Relaxed crystal structures

InGaSb4 (P-3m1), relaxed in r2SCAN+rVV10:
{"group": "P-3m1", "cell": {"a": 4.205, "c": 10.485}, "sites": [["In", "1a", 0, 0, 0], ["Ga", "1b", 0, 0, 0.5], ["Sb", "2d", "1/3", "2/3", 0.1744], ["Sb", "2d", "1/3", "2/3", 0.6499]]}

InGaSb4 (R3m), relaxed in r2SCAN+rVV10:
{"group": "R3m", "cell": {"a": 4.42, "c": 33.223}, "sites": [["Sb", "3a", 0, 0, 0], ["In", "3a", 0, 0, 0.7025], ["Sb", "3a", 0, 0, 0.7878], ["Ga", "3a", 0, 0, 0.4791], ["Sb", "3a", 0, 0, 0.5594], ["Sb", "3a", 0, 0, 0.2689]]}

InGaSb4 (Cmc21), relaxed in r2SCAN+rVV10:
{"group": "Cmc2_1", "cell": {"a": 4.359, "b": 29.679, "c": 6.146}, "sites": [["Sb", "4a", 0, 0.0527, 0.98], ["Sb", "4a", 0, 0.5493, 0.2886], ["In", "4a", 0, 0.6337, 0.4999], ["Sb", "4a", 0, 0.1397, 0.7869], ["Ga", "4a", 0, 0.2145, 0.0205], ["Sb", "4a", 0, 0.7149, 0.2612]]}

InGaSb4 (P3m1), relaxed in r2SCAN+rVV10:
{"group": "P3m1", "cell": {"a": 4.422, "c": 132.341}, "sites": [["Sb", "1a", 0, 0, 0], ["In", "1b", "1/3", "2/3", 0.0091], ["Sb", "1b", "1/3", "2/3", 0.0304], ["In", "1c", "2/3", "1/3", 0.0385], ["Sb", "1c", "2/3", "1/3", 0.0597], ["In", "1a", 0, 0, 0.0678], ["Sb", "1a", 0, 0, 0.089], ["In", "1b", "1/3", "2/3", 0.097], ["Sb", "1b", "1/3", "2/3", 0.1182], ["In", "1c", "2/3", "1/3", 0.1263], ["Sb", "1c", "2/3", "1/3", 0.1475], ["In", "1a", 0, 0, 0.1555], ["Sb", "1a", 0, 0, 0.1767], ["In", "1b", "1/3", "2/3", 0.1847], ["Sb", "1b", "1/3", "2/3", 0.2059], ["In", "1c", "2/3", "1/3", 0.2139], ["Sb", "1c", "2/3", "1/3", 0.2351], ["In", "1a", 0, 0, 0.2432], ["Sb", "1a", 0, 0, 0.2644], ["In", "1b", "1/3", "2/3", 0.2724], ["Sb", "1b", "1/3", "2/3", 0.2936], ["In", "1c", "2/3", "1/3", 0.3016], ["Sb", "1c", "2/3", "1/3", 0.3228], ["In", "1a", 0, 0, 0.3308], ["Sb", "1a", 0, 0, 0.3521], ["Ga", "1b", "1/3", "2/3", 0.3585], ["Sb", "1b", "1/3", "2/3", 0.3785], ["Ga", "1c", "2/3", "1/3", 0.3848], ["Sb", "1c", "2/3", "1/3", 0.4048], ["Ga", "1a", 0, 0, 0.4111], ["Sb", "1a", 0, 0, 0.4312], ["Ga", "1b", "1/3", "2/3", 0.4375], ["Sb", "1b", "1/3", "2/3", 0.4575], ["Ga", "1c", "2/3", "1/3", 0.4638], ["Sb", "1c", "2/3", "1/3", 0.4838], ["Ga", "1a", 0, 0, 0.4901], ["Sb", "1a", 0, 0, 0.5102], ["Ga", "1b", "1/3", "2/3", 0.5165], ["Sb", "1b", "1/3", "2/3", 0.5365], ["Ga", "1c", "2/3", "1/3", 0.5428], ["Sb", "1c", "2/3", "1/3", 0.5628], ["Ga", "1a", 0, 0, 0.5691], ["Sb", "1a", 0, 0, 0.5892], ["Ga", "1b", "1/3", "2/3", 0.5954], ["Sb", "1b", "1/3", "2/3", 0.6155], ["Ga", "1c", "2/3", "1/3", 0.6217], ["Sb", "1c", "2/3", "1/3", 0.6419], ["Ga", "1a", 0, 0, 0.648], ["Sb", "1a", 0, 0, 0.6683], ["Sb", "1b", "1/3", "2/3", 0.6789], ["Sb", "1c", "2/3", "1/3", 0.6945], ["Sb", "1a", 0, 0, 0.7058], ["Sb", "1b", "1/3", "2/3", 0.7215], ["Sb", "1c", "2/3", "1/3", 0.7328], ["Sb", "1a", 0, 0, 0.749], ["Sb", "1b", "1/3", "2/3", 0.7601], ["Sb", "1c", "2/3", "1/3", 0.7766], ["Sb", "1a", 0, 0, 0.7878], ["Sb", "1b", "1/3", "2/3", 0.8045], ["Sb", "1c", "2/3", "1/3", 0.8156], ["Sb", "1a", 0, 0, 0.8323], ["Sb", "1b", "1/3", "2/3", 0.8435], ["Sb", "1c", "2/3", "1/3", 0.8603], ["Sb", "1a", 0, 0, 0.8714], ["Sb", "1b", "1/3", "2/3", 0.8882], ["Sb", "1c", "2/3", "1/3", 0.8993], ["Sb", "1a", 0, 0, 0.916], ["Sb", "1b", "1/3", "2/3", 0.9272], ["Sb", "1c", "2/3", "1/3", 0.944], ["Sb", "1a", 0, 0, 0.9552], ["Sb", "1b", "1/3", "2/3", 0.9719], ["Sb", "1c", "2/3", "1/3", 0.9832]]}

InGaSb4 (Pm), relaxed in r2SCAN+rVV10:
{"group": "Pm", "cell": {"a": 4.481, "b": 4.401, "c": 38.218, "beta": 92.3}, "sites": [["Sb", "1a", 0, 0, 0], ["In", "1b", 0.2704, 0.5, 0.0354], ["Sb", "1b", 0.7712, 0.5, 0.0814], ["In", "1a", 0.7195, 0, 0.1258], ["Sb", "1a", 0.2377, 0, 0.1701], ["In", "1b", 0.2705, 0.5, 0.2148], ["Sb", "1b", 0.7849, 0.5, 0.259], ["In", "1a", 0.7963, 0, 0.3037], ["Sb", "1a", 0.3118, 0, 0.3481], ["Ga", "1b", 0.3264, 0.5, 0.387], ["Sb", "1b", 0.8396, 0.5, 0.4258], ["Ga", "1a", 0.8524, 0, 0.465], ["Sb", "1a", 0.3658, 0, 0.5037], ["Ga", "1b", 0.3867, 0.5, 0.5428], ["Sb", "1b", 0.8993, 0.5, 0.5817], ["Ga", "1a", 0.8577, 0, 0.6202], ["Sb", "1a", 0.3832, 0, 0.6605], ["Sb", "1b", 0.6706, 0.5, 0.6969], ["Sb", "1b", 0.4493, 0.5, 0.7658], ["Sb", "1a", 0.0165, 0, 0.7674], ["Sb", "1a", 0.0376, 0, 0.8446], ["Sb", "1b", 0.613, 0.5, 0.8522], ["Sb", "1b", 0.6426, 0.5, 0.928], ["Sb", "1a", 0.2115, 0, 0.9311]]}

InGaSb4 (Cm), relaxed in r2SCAN+rVV10:
{"group": "Im", "cell": {"a": 4.464, "b": 4.413, "c": 247.232, "beta": 89.73}, "sites": [["Sb", "2a", 0, 0, 0], ["In", "2a", 0.7567, 0, 0.5054], ["Sb", "2a", 0.2404, 0, 0.5126], ["In", "2a", 0.6737, 0, 0.0194], ["Sb", "2a", 0.1749, 0, 0.0263], ["In", "2a", 0.6896, 0, 0.5332], ["Sb", "2a", 0.1871, 0, 0.54], ["In", "2a", 0.6809, 0, 0.047], ["Sb", "2a", 0.1792, 0, 0.0538], ["In", "2a", 0.6782, 0, 0.5607], ["Sb", "2a", 0.1763, 0, 0.5675], ["In", "2a", 0.6739, 0, 0.0744], ["Sb", "2a", 0.1722, 0, 0.0812], ["In", "2a", 0.6702, 0, 0.5881], ["Sb", "2a", 0.1684, 0, 0.5949], ["In", "2a", 0.6665, 0, 0.1018], ["Sb", "2a", 0.1647, 0, 0.1087], ["In", "2a", 0.6628, 0, 0.6156], ["Sb", "2a", 0.1611, 0, 0.6224], ["In", "2a", 0.6593, 0, 0.1293], ["Sb", "2a", 0.1575, 0, 0.1361], ["In", "2a", 0.6558, 0, 0.643], ["Sb", "2a", 0.1541, 0, 0.6498], ["In", "2a", 0.6525, 0, 0.1567], ["Sb", "2a", 0.1507, 0, 0.1635], ["In", "2a", 0.6491, 0, 0.6704], ["Sb", "2a", 0.1473, 0, 0.6773], ["Ga", "2a", 0.6459, 0, 0.1833], ["Sb", "2a", 0.1444, 0, 0.1893], ["Ga", "2a", 0.6429, 0, 0.6953], ["Sb", "2a", 0.1414, 0, 0.7013], ["Ga", "2a", 0.64, 0, 0.2074], ["Sb", "2a", 0.1385, 0, 0.2133], ["Ga", "2a", 0.6371, 0, 0.7194], ["Sb", "2a", 0.1356, 0, 0.7254], ["Ga", "2a", 0.6342, 0, 0.2314], ["Sb", "2a", 0.1328, 0, 0.2374], ["Ga", "2a", 0.6314, 0, 0.7434], ["Sb", "2a", 0.1299, 0, 0.7494], ["Ga", "2a", 0.6286, 0, 0.2555], ["Sb", "2a", 0.1271, 0, 0.2615], ["Ga", "2a", 0.6257, 0, 0.7675], ["Sb", "2a", 0.1242, 0, 0.7735], ["Ga", "2a", 0.6229, 0, 0.2795], ["Sb", "2a", 0.1214, 0, 0.2855], ["Ga", "2a", 0.6202, 0, 0.7916], ["Sb", "2a", 0.1187, 0, 0.7975], ["Ga", "2a", 0.6169, 0, 0.3036], ["Sb", "2a", 0.1156, 0, 0.3096], ["Ga", "2a", 0.6209, 0, 0.8156], ["Sb", "2a", 0.1191, 0, 0.8216], ["Ga", "2a", 0.5678, 0, 0.3276], ["Sb", "2a", 0.0782, 0, 0.3339], ["Sb", "2a", 0.8658, 0, 0.8393], ["Sb", "2a", 0.6167, 0, 0.85], ["Sb", "2a", 0.678, 0, 0.3501], ["Sb", "2a", 0.6614, 0, 0.362], ["Sb", "2a", 0.7315, 0, 0.8631], ["Sb", "2a", 0.7151, 0, 0.8748], ["Sb", "2a", 0.783, 0, 0.3756], ["Sb", "2a", 0.7607, 0, 0.3874], ["Sb", "2a", 0.8294, 0, 0.8883], ["Sb", "2a", 0.8066, 0, 0.9], ["Sb", "2a", 0.8753, 0, 0.4009], ["Sb", "2a", 0.8517, 0, 0.4127], ["Sb", "2a", 0.9205, 0, 0.9136], ["Sb", "2a", 0.8977, 0, 0.9253], ["Sb", "2a", -0.0335, 0, 0.4262], ["Sb", "2a", 0.9436, 0, 0.438], ["Sb", "2a", 0.0125, 0, 0.9389], ["Sb", "2a", -0.0077, 0, 0.9506], ["Sb", "2a", 0.061, 0, 0.4515], ["Sb", "2a", 0.0428, 0, 0.4633], ["Sb", "2a", 0.1118, 0, 0.9642], ["Sb", "2a", 0.1018, 0, 0.976], ["Sb", "2a", 0.1702, 0, 0.477], ["Sb", "2a", 0.1653, 0, 0.4887], ["Sb", "2a", 0.2314, 0, 0.9893]]}

CdZnSb4 (F222), no spin, relaxed in r2SCAN+rVV10:
{"group": "F222", "cell": {"a": 4.879, "b": 11.814, "c": 12.163}, "sites": [["Cd", "4a", 0, 0, 0], ["Zn", "4d", 0.25, 0.25, 0.75], ["Sb", "16k", 0.1134, 0.1104, 0.3527]]}

InGaSb4 (Pm), relaxed in r2SCAN+rVV10:
{"group": "Pm", "cell": {"a": 7.802, "b": 4.404, "c": 65.271, "beta": 90.68}, "sites": [["Sb", "1a", 0.988, 0, 0.998], ["Sb", "1b", 0.5167, 0.5, 0.9963], ["In", "1a", 0.342, 0, 0.0125], ["Ga", "1b", 0.8412, 0.5, 0.013], ["Sb", "1a", 0.2983, 0, 0.055], ["Sb", "1b", 0.8264, 0.5, 0.0536], ["In", "1a", 0.6431, 0, 0.0681], ["Ga", "1b", 0.1457, 0.5, 0.0687], ["Sb", "1a", 0.6349, 0, 0.111], ["Sb", "1b", 0.1598, 0.5, 0.1095], ["In", "1a", -0.0219, 0, 0.1242], ["Ga", "1b", 0.4803, 0.5, 0.1244], ["Sb", "1a", 0.968, 0, 0.1671], ["Sb", "1b", 0.4921, 0.5, 0.1652], ["In", "1a", 0.3115, 0, 0.1801], ["Ga", "1b", 0.8123, 0.5, 0.1803], ["Sb", "1a", 0.3013, 0, 0.223], ["Sb", "1b", 0.8249, 0.5, 0.2211], ["In", "1a", 0.6446, 0, 0.2361], ["Ga", "1b", 0.1453, 0.5, 0.2361], ["Sb", "1a", 0.6345, 0, 0.279], ["Sb", "1b", 0.1578, 0.5, 0.277], ["In", "1a", -0.0222, 0, 0.292], ["Ga", "1b", 0.4782, 0.5, 0.2921], ["Sb", "1a", 0.9676, 0, 0.3349], ["Sb", "1b", 0.4908, 0.5, 0.333], ["In", "1a", 0.3109, 0, 0.348], ["Ga", "1b", 0.8112, 0.5, 0.348], ["Sb", "1a", 0.3007, 0, 0.3908], ["Sb", "1b", 0.8238, 0.5, 0.3889], ["In", "1a", 0.6441, 0, 0.4039], ["Ga", "1b", 0.1441, 0.5, 0.4039], ["Sb", "1a", 0.6339, 0, 0.4468], ["Sb", "1b", 0.1566, 0.5, 0.4448], ["In", "1a", -0.0228, 0, 0.4599], ["Ga", "1b", 0.4771, 0.5, 0.4598], ["Sb", "1a", 0.9668, 0, 0.5028], ["Sb", "1b", 0.4893, 0.5, 0.5006], ["In", "1a", 0.3105, 0, 0.5159], ["Ga", "1b", 0.8092, 0.5, 0.5157], ["Sb", "1a", 0.301, 0, 0.5587], ["Sb", "1b", 0.8222, 0.5, 0.5566], ["In", "1a", 0.6446, 0, 0.572], ["Ga", "1b", 0.1425, 0.5, 0.5714], ["Sb", "1a", 0.6175, 0, 0.6149], ["Sb", "1b", 0.1398, 0.5, 0.6122], ["In", "1a", -0.0389, 0, 0.6281], ["Ga", "1b", 0.4564, 0.5, 0.628], ["Sb", "1a", 0.116, 0, 0.6677], ["Sb", "1b", 0.6035, 0.5, 0.6654], ["Sb", "1a", 0.4742, 0, 0.6899], ["Sb", "1b", 0.9764, 0.5, 0.6908], ["Sb", "1a", 0.768, 0, 0.7199], ["Sb", "1b", 0.2678, 0.5, 0.72], ["Sb", "1a", 0.1354, 0, 0.7445], ["Sb", "1b", 0.6386, 0.5, 0.7445], ["Sb", "1a", 0.4262, 0, 0.7741], ["Sb", "1b", 0.9271, 0.5, 0.7744], ["Sb", "1a", 0.7951, 0, 0.7989], ["Sb", "1b", 0.2949, 0.5, 0.7987], ["Sb", "1a", 0.0843, 0, 0.8288], ["Sb", "1b", 0.5837, 0.5, 0.8287], ["Sb", "1a", 0.4511, 0, 0.8532], ["Sb", "1b", 0.9518, 0.5, 0.8533], ["Sb", "1a", 0.7395, 0, 0.8834], ["Sb", "1b", 0.2398, 0.5, 0.8835], ["Sb", "1a", 0.1039, 0, 0.9076], ["Sb", "1b", 0.6074, 0.5, 0.9079], ["Sb", "1a", 0.3897, 0, 0.9381], ["Sb", "1b", 0.8948, 0.5, 0.9388], ["Sb", "1a", 0.7519, 0, 0.9624], ["Sb", "1b", 0.2523, 0.5, 0.9618]]}

InGaSb4 (Cm), no spin, relaxed in r2SCAN+rVV10:
{"group": "Cm", "cell": {"a": 7.783, "b": 4.409, "c": 130.708, "beta": 90.57}, "sites": [["Sb", "2a", 0.023, 0, 0.9994], ["In", "2a", 0.3644, 0, 0.0085], ["Sb", "2a", 0.3346, 0, 0.0298], ["In", "2a", 0.667, 0, 0.0378], ["Sb", "2a", 0.6724, 0, 0.0593], ["In", "2a", 0.0045, 0, 0.0673], ["Sb", "2a", 0.0068, 0, 0.0888], ["In", "2a", 0.3389, 0, 0.0967], ["Sb", "2a", 0.3419, 0, 0.1182], ["In", "2a", 0.674, 0, 0.1262], ["Sb", "2a", 0.6771, 0, 0.1476], ["In", "2a", 0.0092, 0, 0.1556], ["Sb", "2a", 0.0123, 0, 0.1771], ["In", "2a", 0.3444, 0, 0.1851], ["Sb", "2a", 0.3475, 0, 0.2065], ["In", "2a", 0.6795, 0, 0.2145], ["Sb", "2a", 0.6826, 0, 0.236], ["In", "2a", 0.0146, 0, 0.244], ["Sb", "2a", 0.0177, 0, 0.2654], ["In", "2a", 0.3497, 0, 0.2734], ["Sb", "2a", 0.353, 0, 0.2949], ["In", "2a", 0.6849, 0, 0.3029], ["Sb", "2a", 0.6884, 0, 0.3243], ["In", "2a", 0.0204, 0, 0.3323], ["Sb", "2a", 0.0238, 0, 0.3539], ["Ga", "2a", 0.3564, 0, 0.3602], ["Sb", "2a", 0.3589, 0, 0.3805], ["Ga", "2a", 0.6915, 0, 0.3868], ["Sb", "2a", 0.6942, 0, 0.4071], ["Ga", "2a", 0.0268, 0, 0.4134], ["Sb", "2a", 0.0294, 0, 0.4337], ["Ga", "2a", 0.362, 0, 0.44], ["Sb", "2a", 0.3646, 0, 0.4603], ["Ga", "2a", 0.6973, 0, 0.4666], ["Sb", "2a", 0.6999, 0, 0.4869], ["Ga", "2a", 0.0326, 0, 0.4932], ["Sb", "2a", 0.0352, 0, 0.5134], ["Ga", "2a", 0.3678, 0, 0.5198], ["Sb", "2a", 0.3705, 0, 0.54], ["Ga", "2a", 0.7031, 0, 0.5463], ["Sb", "2a", 0.7057, 0, 0.5666], ["Ga", "2a", 0.0384, 0, 0.5729], ["Sb", "2a", 0.0409, 0, 0.5932], ["Ga", "2a", 0.3736, 0, 0.5995], ["Sb", "2a", 0.3769, 0, 0.6198], ["Ga", "2a", 0.7097, 0, 0.6261], ["Sb", "2a", 0.6999, 0, 0.6464], ["Ga", "2a", 1.0308, 0, 0.6529], ["Sb", "2a", 0.1703, 0, 0.6717], ["Sb", "2a", 0.536, 0, 0.6836], ["Sb", "2a", 0.8287, 0, 0.6982], ["Sb", "2a", 0.1991, 0, 0.7106], ["Sb", "2a", 0.4891, 0, 0.7253], ["Sb", "2a", 0.8592, 0, 0.7377], ["Sb", "2a", 0.1483, 0, 0.7524], ["Sb", "2a", 0.5185, 0, 0.7649], ["Sb", "2a", 0.8073, 0, 0.7796], ["Sb", "2a", 0.1774, 0, 0.7921], ["Sb", "2a", 0.4662, 0, 0.8068], ["Sb", "2a", 0.8361, 0, 0.8192], ["Sb", "2a", 0.1249, 0, 0.834], ["Sb", "2a", 0.4947, 0, 0.8464], ["Sb", "2a", 0.7831, 0, 0.8612], ["Sb", "2a", 0.1526, 0, 0.8737], ["Sb", "2a", 0.4408, 0, 0.8885], ["Sb", "2a", 0.8096, 0, 0.9009], ["Sb", "2a", 0.0976, 0, 0.9158], ["Sb", "2a", 0.465, 0, 0.9281], ["Sb", "2a", 0.7526, 0, 0.9431], ["Sb", "2a", 0.1179, 0, 0.9553], ["Sb", "2a", 0.4033, 0, 0.9707], ["Sb", "2a", 0.7617, 0, 0.9825]]}

InGaSb4 (Cm), relaxed in r2SCAN+rVV10:
{"group": "Cm", "cell": {"a": 7.784, "b": 4.41, "c": 141.561, "beta": 89.52}, "sites": [["Sb", "2a", 0.023, 0, 0.9994], ["In", "2a", 0.3617, 0, 0.0078], ["Sb", "2a", 0.3252, 0, 0.0275], ["In", "2a", 0.6551, 0, 0.0349], ["Sb", "2a", 0.6543, 0, 0.0547], ["In", "2a", 0.984, 0, 0.0621], ["Sb", "2a", 0.9803, 0, 0.0819], ["In", "2a", 0.3099, 0, 0.0892], ["Sb", "2a", 0.3068, 0, 0.1091], ["In", "2a", 0.6365, 0, 0.1164], ["Sb", "2a", 0.6334, 0, 0.1363], ["In", "2a", 0.9631, 0, 0.1436], ["Sb", "2a", 0.9601, 0, 0.1635], ["In", "2a", 0.2897, 0, 0.1708], ["Sb", "2a", 0.2867, 0, 0.1906], ["In", "2a", 0.6163, 0, 0.198], ["Sb", "2a", 0.6134, 0, 0.2178], ["In", "2a", 0.943, 0, 0.2252], ["Sb", "2a", 0.94, 0, 0.245], ["In", "2a", 0.2696, 0, 0.2524], ["Sb", "2a", 0.2666, 0, 0.2722], ["In", "2a", 0.5961, 0, 0.2796], ["Sb", "2a", 0.593, 0, 0.2994], ["In", "2a", 0.9226, 0, 0.3068], ["Sb", "2a", 0.9194, 0, 0.3266], ["In", "2a", 0.249, 0, 0.334], ["Sb", "2a", 0.2456, 0, 0.3539], ["Ga", "2a", 0.5763, 0, 0.3597], ["Sb", "2a", 0.5724, 0, 0.3784], ["Ga", "2a", 0.9031, 0, 0.3843], ["Sb", "2a", 0.8995, 0, 0.403], ["Ga", "2a", 0.2302, 0, 0.4088], ["Sb", "2a", 0.2264, 0, 0.4275], ["Ga", "2a", 0.5571, 0, 0.4334], ["Sb", "2a", 0.5534, 0, 0.4521], ["Ga", "2a", 0.8841, 0, 0.4579], ["Sb", "2a", 0.8804, 0, 0.4766], ["Ga", "2a", 0.2111, 0, 0.4825], ["Sb", "2a", 0.2074, 0, 0.5012], ["Ga", "2a", 0.5381, 0, 0.507], ["Sb", "2a", 0.5344, 0, 0.5257], ["Ga", "2a", 0.8651, 0, 0.5316], ["Sb", "2a", 0.8614, 0, 0.5503], ["Ga", "2a", 0.1921, 0, 0.5561], ["Sb", "2a", 0.1884, 0, 0.5748], ["Ga", "2a", 0.5191, 0, 0.5807], ["Sb", "2a", 0.5153, 0, 0.5994], ["Ga", "2a", 0.846, 0, 0.6052], ["Sb", "2a", 0.8431, 0, 0.6239], ["Ga", "2a", 0.1739, 0, 0.6297], ["Sb", "2a", 0.1577, 0, 0.6485], ["Ga", "2a", 0.4866, 0, 0.6545], ["Sb", "2a", 0.6204, 0, 0.6718], ["Sb", "2a", 0.9824, 0, 0.6828], ["Sb", "2a", 0.2706, 0, 0.6963], ["Sb", "2a", 0.6373, 0, 0.7078], ["Sb", "2a", 0.9227, 0, 0.7213], ["Sb", "2a", 0.2891, 0, 0.7328], ["Sb", "2a", 0.5736, 0, 0.7463], ["Sb", "2a", 0.9401, 0, 0.7579], ["Sb", "2a", 0.2243, 0, 0.7714], ["Sb", "2a", 0.5908, 0, 0.783], ["Sb", "2a", 0.8749, 0, 0.7965], ["Sb", "2a", 0.2413, 0, 0.808], ["Sb", "2a", 0.5254, 0, 0.8216], ["Sb", "2a", 0.8918, 0, 0.8331], ["Sb", "2a", 0.1757, 0, 0.8467], ["Sb", "2a", 0.542, 0, 0.8583], ["Sb", "2a", 0.8256, 0, 0.8719], ["Sb", "2a", 0.1915, 0, 0.8834], ["Sb", "2a", 0.475, 0, 0.897], ["Sb", "2a", 0.84, 0, 0.9085], ["Sb", "2a", 0.1234, 0, 0.9222], ["Sb", "2a", 0.4871, 0, 0.9336], ["Sb", "2a", 0.7699, 0, 0.9475], ["Sb", "2a", 0.1316, 0, 0.9587], ["Sb", "2a", 0.4122, 0, 0.9729], ["Sb", "2a", 0.7671, 0, 0.9838]]}

InGaSb4 (Cm), no spin, relaxed in r2SCAN+rVV10:
{"group": "Cm", "cell": {"a": 7.793, "b": 4.411, "c": 141.273, "beta": 89.38}, "sites": [["Sb", "2a", 0.023, 0, 0.9994], ["Ga", "2a", 0.361, 0, 0.0057], ["Sb", "2a", 0.3239, 0, 0.0243], ["In", "2a", 0.6534, 0, 0.0317], ["Sb", "2a", 0.6515, 0, 0.0515], ["In", "2a", 0.9808, 0, 0.0589], ["Sb", "2a", 0.9754, 0, 0.0788], ["In", "2a", 0.3046, 0, 0.0861], ["Sb", "2a", 0.3002, 0, 0.106], ["In", "2a", 0.6294, 0, 0.1133], ["Sb", "2a", 0.6249, 0, 0.1332], ["In", "2a", 0.9541, 0, 0.1406], ["Sb", "2a", 0.9497, 0, 0.1605], ["In", "2a", 0.2789, 0, 0.1678], ["Sb", "2a", 0.2745, 0, 0.1877], ["In", "2a", 0.6037, 0, 0.195], ["Sb", "2a", 0.5994, 0, 0.2149], ["In", "2a", 0.9285, 0, 0.2223], ["Sb", "2a", 0.9243, 0, 0.2421], ["In", "2a", 0.2534, 0, 0.2495], ["Sb", "2a", 0.2493, 0, 0.2694], ["In", "2a", 0.5784, 0, 0.2768], ["Sb", "2a", 0.5743, 0, 0.2966], ["In", "2a", 0.9034, 0, 0.304], ["Sb", "2a", 0.8995, 0, 0.3238], ["In", "2a", 0.2286, 0, 0.3312], ["Sb", "2a", 0.2245, 0, 0.3512], ["Ga", "2a", 0.5549, 0, 0.357], ["Sb", "2a", 0.5503, 0, 0.3758], ["Ga", "2a", 0.8807, 0, 0.3816], ["Sb", "2a", 0.8762, 0, 0.4004], ["Ga", "2a", 0.2066, 0, 0.4062], ["Sb", "2a", 0.2021, 0, 0.425], ["Ga", "2a", 0.5325, 0, 0.4308], ["Sb", "2a", 0.5279, 0, 0.4496], ["Ga", "2a", 0.8583, 0, 0.4554], ["Sb", "2a", 0.8537, 0, 0.4741], ["Ga", "2a", 0.1841, 0, 0.48], ["Sb", "2a", 0.1795, 0, 0.4987], ["Ga", "2a", 0.5099, 0, 0.5046], ["Sb", "2a", 0.5053, 0, 0.5233], ["Ga", "2a", 0.8357, 0, 0.5292], ["Sb", "2a", 0.8312, 0, 0.5479], ["Ga", "2a", 0.1615, 0, 0.5538], ["Sb", "2a", 0.157, 0, 0.5725], ["Ga", "2a", 0.4873, 0, 0.5783], ["Sb", "2a", 0.4826, 0, 0.5971], ["Ga", "2a", 0.8129, 0, 0.603], ["Sb", "2a", 0.8099, 0, 0.6217], ["Ga", "2a", 0.1401, 0, 0.6275], ["Sb", "2a", 0.1123, 0, 0.6462], ["In", "2a", 0.4389, 0, 0.6541], ["Sb", "2a", 0.6446, 0, 0.6708], ["Sb", "2a", 1.0107, 0, 0.682], ["Sb", "2a", 0.295, 0, 0.6955], ["Sb", "2a", 0.6619, 0, 0.707], ["Sb", "2a", 0.9455, 0, 0.7204], ["Sb", "2a", 0.3122, 0, 0.732], ["Sb", "2a", 0.5955, 0, 0.7455], ["Sb", "2a", 0.9625, 0, 0.7571], ["Sb", "2a", 0.2456, 0, 0.7706], ["Sb", "2a", 0.6127, 0, 0.7822], ["Sb", "2a", 0.8957, 0, 0.7957], ["Sb", "2a", 0.2627, 0, 0.8073], ["Sb", "2a", 0.5458, 0, 0.8208], ["Sb", "2a", 0.9127, 0, 0.8324], ["Sb", "2a", 0.1957, 0, 0.8459], ["Sb", "2a", 0.5625, 0, 0.8575], ["Sb", "2a", 0.8453, 0, 0.8711], ["Sb", "2a", 0.2118, 0, 0.8826], ["Sb", "2a", 0.4945, 0, 0.8962], ["Sb", "2a", 0.8603, 0, 0.9078], ["Sb", "2a", 0.1429, 0, 0.9214], ["Sb", "2a", 0.5075, 0, 0.9328], ["Sb", "2a", 0.7897, 0, 0.9466], ["Sb", "2a", 0.1528, 0, 0.9579], ["Sb", "2a", 0.4337, 0, 0.9719], ["Sb", "2a", 0.7912, 0, 0.9829]]}

InGaSb4 (C2/m), relaxed in r2SCAN+rVV10:
{"group": "C2/m", "cell": {"a": 7.725, "b": 4.391, "c": 87.646, "beta": 91.46}, "sites": [["In", "4i", 0.0041, 0, 0.0159], ["In", "4i", 0.0586, 0, 0.2246], ["In", "4i", 0.3775, 0, 0.1804], ["In", "4i", 0.3919, 0, 0.3084], ["Ga", "4i", 0.0317, 0, 0.1386], ["Ga", "4i", 0.2543, 0, 0.7332], ["Ga", "4i", 0.3108, 0, 0.9012], ["Ga", "4i", 0.3466, 0, 0.059], ["Sb", "4i", -0.0084, 0, 0.6526], ["Sb", "4i", 0.0164, 0, 0.5296], ["Sb", "4i", 0.0238, 0, 0.1084], ["Sb", "4i", 0.0268, 0, 0.4065], ["Sb", "4i", 0.0501, 0, 0.1926], ["Sb", "4i", 0.2639, 0, 0.6777], ["Sb", "4i", 0.2688, 0, 0.7633], ["Sb", "4i", 0.3109, 0, 0.5524], ["Sb", "4i", 0.3208, 0, 0.4294], ["Sb", "4i", 0.3189, 0, 0.9314], ["Sb", "4i", 0.3383, 0, 0.029], ["Sb", "4i", 0.3399, 0, 0.6116], ["Sb", "4i", 0.3528, 0, 0.4886], ["Sb", "4i", 0.3684, 0, 0.3651], ["Sb", "4i", 0.3663, 0, 0.1482], ["Sb", "4i", 0.4163, 0, 0.2763]]}
